Relaxed surfaces of Sm2MoMn3Ge4 (C222)

Miller indices refer to the conventional cell with roughly a = 5.8 Å, b = 11.1 Å, c = 5.8 Å. A slab's termination, or an adsorbate's site, needn't be the most stable one. Unless it was free, the lattice is the bulk crystal's, which may come from another functional.

A (010) slab (16 Ge, 12 Mn, 4 Mo and 8 Sm atoms, net moment 9.9 μB), relaxed in r2SCAN:
40
Lattice="5.8081 0 0 0 11.6436 0 0 0 26.5018" pbc="T T F"
Sm 1.44 1.441 8.09
Sm 1.44 7.263 8.09
Ge 4.35 1.409 8.921
Ge 1.405 4.36 8.913
Ge 4.35 7.231 8.921
Ge 1.405 10.182 8.913
Mo 5.804 5.814 10.449
Mo 5.804 11.636 10.449
Mn 2.935 2.946 10.492
Mn 5.787 2.938 10.485
Mn 2.933 5.8 10.483
Mn 2.935 8.768 10.492
Mn 5.787 8.759 10.485
Mn 2.933 11.622 10.483
Ge 1.449 1.449 11.95
Ge 4.387 4.401 11.991
Ge 1.449 7.271 11.95
Ge 4.387 10.223 11.991
Sm 4.343 1.461 13.251
Sm 1.465 4.372 13.251
Sm 4.343 7.283 13.251
Sm 1.465 10.194 13.251
Ge 1.422 1.49 14.511
Ge 1.422 7.312 14.511
Ge 4.359 4.36 14.551
Ge 4.359 10.182 14.551
Mn 0.021 0.027 16.017
Mn 2.873 0.035 16.01
Mn 2.875 2.889 16.019
Mn 0.021 5.848 16.017
Mn 2.873 5.857 16.01
Mn 2.875 8.711 16.019
Mo 0.005 2.903 16.053
Mo 0.005 8.725 16.053
Ge 4.404 1.449 17.589
Ge 1.459 4.32 17.58
Ge 4.404 7.271 17.589
Ge 1.459 10.142 17.58
Sm 4.368 4.352 18.412
Sm 4.368 10.174 18.412

A (010) slab (8 Ge, 6 Mn, 2 Mo and 4 Sm atoms, net moment 5.2 μB), relaxed in r2SCAN with the first 10 atoms held:
20
Lattice="5.8218 0 0 0 5.8081 0 0 0 25.223" pbc="T T F"
Mo 0 0 10.49
Mn 2.911 0 10.49
Mn 0 2.904 10.49
Mn 2.911 2.904 10.49
Ge 4.378 1.448 11.972
Ge 1.443 4.36 11.972
Sm 1.455 1.458 13.251
Sm 4.366 4.35 13.251
Ge 4.354 1.448 14.53
Ge 1.467 4.36 14.53
Sm 4.379 1.44 8.083
Sm 1.443 4.369 8.083
Ge 1.461 1.459 8.853
Ge 4.361 4.349 8.853
Mn 0 0 15.998
Mo 2.911 0 16.002
Mn 2.911 2.904 15.986
Mn 0 2.904 16.084
Ge 1.51 1.403 17.407
Ge 4.312 4.405 17.407

A (131) slab (16 Ge, 12 Mn, 4 Mo and 8 Sm atoms, net moment 7.5 μB), relaxed in r2SCAN with the first 20 atoms held:
40
Lattice="8.2236 0 0 -2.0414 8.2777 0 0 0 25.0584" pbc="T T F"
Mo 2.061 5.214 10.472
Mn 6.173 5.214 10.472
Ge 2.062 2.702 10.732
Ge 6.162 2.686 10.747
Sm -0.001 0.306 11.161
Sm 4.103 0.312 11.155
Ge 0.016 6.207 11.573
Ge 4.106 6.198 11.58
Mn 0 3.682 11.844
Mn 4.112 3.682 11.844
Mn 2.051 2.15 13.215
Mo 6.163 2.15 13.215
Ge -0.001 7.9 13.489
Ge 4.122 7.916 13.475
Sm 2.06 5.52 13.903
Sm 6.164 5.526 13.898
Ge -0.016 3.134 14.323
Ge 4.118 3.143 14.315
Mn -0.01 0.618 14.586
Mn 4.102 0.618 14.586
Ge 6.172 5.523 7.881
Mo 6.174 8.045 7.851
Mn 2.068 8.054 7.933
Ge 2.069 5.537 7.961
Sm -0.005 3.384 8.526
Sm 4.124 3.388 8.522
Ge 6.185 1.045 8.676
Ge 2.031 1.057 8.654
Mn -0.049 6.744 9.055
Mn 4.172 6.731 9.061
Mo 0.003 7.386 16.005
Mn 4.124 7.355 16.012
Ge 4.12 4.72 16.422
Ge -0.003 4.777 16.359
Sm 2.05 2.448 16.494
Sm 6.163 2.419 16.525
Ge 0.032 0.238 17.112
Ge 4.073 0.233 17.103
Mn 2.052 5.993 17.075
Mn 6.176 5.992 17.11

A (130) slab (16 Ge, 12 Mn, 4 Mo and 8 Sm atoms, net moment 7.7 μB), relaxed in r2SCAN with the first 18 atoms held:
40
Lattice="5.8081 0 0 0 10.3315 0 0 0 27.2979" pbc="T T F"
Mo 0 0 11.322
Mn 2.904 0 11.322
Sm 1.458 5.166 11.322
Ge 1.448 2.012 11.803
Ge 4.36 5.839 12.409
Sm 4.35 2.705 12.878
Mn 0 7.871 12.878
Mn 2.904 7.871 12.878
Ge 4.36 9.903 13.346
Ge 1.448 3.399 13.952
Sm 1.458 0.245 14.433
Mo 0 5.411 14.433
Mn 2.904 5.411 14.433
Ge 1.448 7.423 14.914
Ge 4.36 0.918 15.52
Mn 0 2.95 15.989
Mn 2.904 2.95 15.989
Sm 4.35 8.116 15.989
Ge 1.406 2.888 7.711
Mo 0.035 4.892 8.249
Mn 2.857 4.97 8.326
Sm 1.437 10.192 8.411
Ge 1.393 7.072 8.517
Ge 4.338 0.283 9.215
Mn 2.947 2.434 9.718
Mn 5.773 2.422 9.776
Sm 4.325 7.592 9.783
Ge 4.379 4.494 10.263
Ge 1.435 8.275 10.822
Ge 4.36 5.018 16.492
Ge 1.457 8.796 17.079
Sm 1.431 5.662 17.518
Mo 0.036 0.523 17.56
Mn 2.835 0.519 17.552
Ge 1.439 2.605 18.117
Ge 4.376 6.135 18.827
Sm 4.346 3.101 18.89
Mn 2.981 8.303 19.049
Mn 5.705 8.318 18.973
Ge 4.382 0.06 19.53

A (110) slab (12 Ge, 9 Mn, 3 Mo and 6 Sm atoms, net moment 5.2 μB), relaxed in r2SCAN with the first 10 atoms held:
30
Lattice="5.8081 0 0 0 6.2413 0 0 0 29.5274" pbc="T T F"
Ge 1.448 1.984 12.88
Mo 0 0 13.466
Mn 2.904 0 13.466
Sm 4.35 3.121 13.466
Ge 1.448 4.257 14.051
Ge 4.36 0.637 15.434
Sm 1.458 1.763 16.041
Mn 0 4.884 16.041
Mn 2.904 4.884 16.041
Ge 4.36 2.889 16.648
Ge 1.411 4.573 7.732
Mn 2.962 2.706 8.376
Mo 5.721 2.663 8.396
Sm 4.359 5.739 8.37
Ge 1.463 0.645 8.705
Ge 4.346 3.376 10.38
Mn 0.051 1.381 10.8
Mn 2.845 1.359 10.829
Sm 1.448 4.494 10.928
Ge 4.358 5.671 11.483
Ge 1.424 5.473 18.032
Sm 4.341 0.387 18.572
Mn 2.919 3.535 18.645
Mo 5.75 3.518 18.696
Ge 1.466 1.519 19.151
Ge 4.289 4.281 20.707
Mn 5.757 2.166 21.04
Mn 2.911 2.154 21.131
Sm 1.405 5.426 21.123
Ge 4.372 0.241 21.872
